Relaxed point defects in Ca3Ir (Pnma)

Each is one defect in a periodic cell, named by the atoms that it adds and removes. Nearby atoms may have rearranged, and its site needn't be the most stable one. Unless it was free, the lattice is the bulk crystal's, which may come from another functional.

One Ir vacancy (Ca36Ir11), relaxed in r2SCAN:
47
Lattice="-7.7577 0 -6.4114 0 -9.2497 -6.4114 -7.7577 -9.2497 6.4114" pbc="T T T"
Ca -6.437 -8.645 -10.575
Ca -9.041 -9.861 -8.617
Ca -5.121 -9.875 -7.412
Ca -7.418 -6.96 -7.295
Ir -10.695 -11.568 -6.752
Ir -4.836 -6.946 -6.187
Ir -12.593 -16.174 -6.063
Ca -8.114 -11.553 -5.573
Ca -10.421 -14.381 -5.518
Ca -8.063 -2.327 -5.478
Ca -10.367 -8.631 -5.413
Ca -2.579 -8.639 -5.392
Ca -10.355 -5.241 -5.394
Ca -2.592 -5.248 -5.393
Ca -6.455 -8.646 -4.254
Ca -14.2 -14.471 -4.18
Ca -6.447 -14.419 -4.236
Ca -6.446 -5.252 -4.236
Ca -11.959 -11.552 -4.1
Ca -4.208 -2.316 -4.084
Ca -4.175 -11.56 -4.041
Ir -8.737 -6.938 -3.52
Ir -0.976 -6.941 -3.493
Ir -6.786 -11.565 -3.001
Ir -14.534 -11.549 -2.929
Ir -6.764 -2.309 -2.893
Ca -11.298 -16.183 -2.337
Ca -3.552 -6.953 -2.292
Ca -11.336 -6.923 -2.329
Ca -9.028 -9.791 -2.22
Ca -1.274 -4.083 -2.177
Ca -9.036 -4.013 -2.222
Ca -9.069 -13.078 -2.119
Ca -12.898 -13.257 -1.019
Ca -5.254 -13.242 -1.027
Ca -12.98 -9.863 -1.018
Ca -5.214 -9.867 -1.008
Ca -7.395 -6.911 -0.976
Ca -5.162 -4.007 -1
Ca -7.418 -16.186 -0.707
Ir -10.674 -11.485 -0.278
Ir -2.876 -2.379 -0.223
Ir -4.91 -6.942 0.335
Ca -8.13 -11.553 0.947
Ca -10.411 -8.704 0.917
Ca -6.446 -8.674 2.195
Ca -9.074 -10.04 4.321
